Relaxed surfaces of Ti2HgO (P-3m1)

Miller indices refer to the conventional cell with roughly a = 3.0 Å, c = 14.6 Å. A slab's termination, or an adsorbate's site, needn't be the most stable one. Unless it was free, the lattice is the bulk crystal's, which may come from another functional.

A (10-13) slab (10 Hg, 10 O and 20 Ti atoms), relaxed in r2SCAN:
40
Lattice="3.0442 0 0 1.5221 16.2654 0 0 0 24.3329" pbc="T T F"
Hg 1.522 8.036 7.043
Hg 1.522 4.524 7.264
O 1.522 0.72 7.501
O 1.522 11.732 7.523
Ti 3.044 2.091 7.592
Ti 3.044 13.11 7.671
Ti 3.044 10.33 7.837
Ti 1.522 15.628 7.993
Hg 3.044 6.506 9.301
Ti 1.522 0.988 9.699
Ti 1.522 11.828 9.759
O 3.044 10.355 9.897
Hg 3.044 3.467 10.039
Ti 1.522 8.849 10.004
Ti 3.044 14.245 10.141
O 1.522 15.779 10.063
Hg 1.522 5.251 11.89
Ti 3.044 10.579 11.986
O 1.522 9.093 12.1
Ti 3.044 7.619 12.167
O 3.044 14.464 12.232
Ti 1.522 15.938 12.165
Ti 1.522 12.979 12.347
Hg 1.522 2.041 12.443
Ti 1.522 9.312 14.192
Hg 3.044 3.824 14.294
O 3.044 7.778 14.269
Ti 3.044 14.708 14.329
O 1.522 13.203 14.436
Ti 1.522 6.304 14.634
Ti 3.044 11.729 14.574
Hg 3.044 0.786 15.032
Ti 3.044 7.929 16.34
Ti 1.522 13.228 16.496
Ti 3.044 5.201 16.741
Ti 1.522 10.447 16.662
O 1.522 6.572 16.832
O 3.044 11.825 16.81
Hg 1.522 2.767 17.069
Hg 3.044 15.521 17.29

A (0001) slab (2 Hg, 2 O and 4 Ti atoms), relaxed in r2SCAN:
8
Lattice="3.0442 0 0 -1.5221 2.6364 0 0 0 26.3385" pbc="T T F"
Hg 1.522 0.879 7.346
Ti 0 1.758 9.659
O 0 0 10.826
Ti 1.522 0.879 12.021
Ti 0 1.758 14.318
O 0 0 15.512
Ti 1.522 0.879 16.68
Hg 0 1.758 18.992
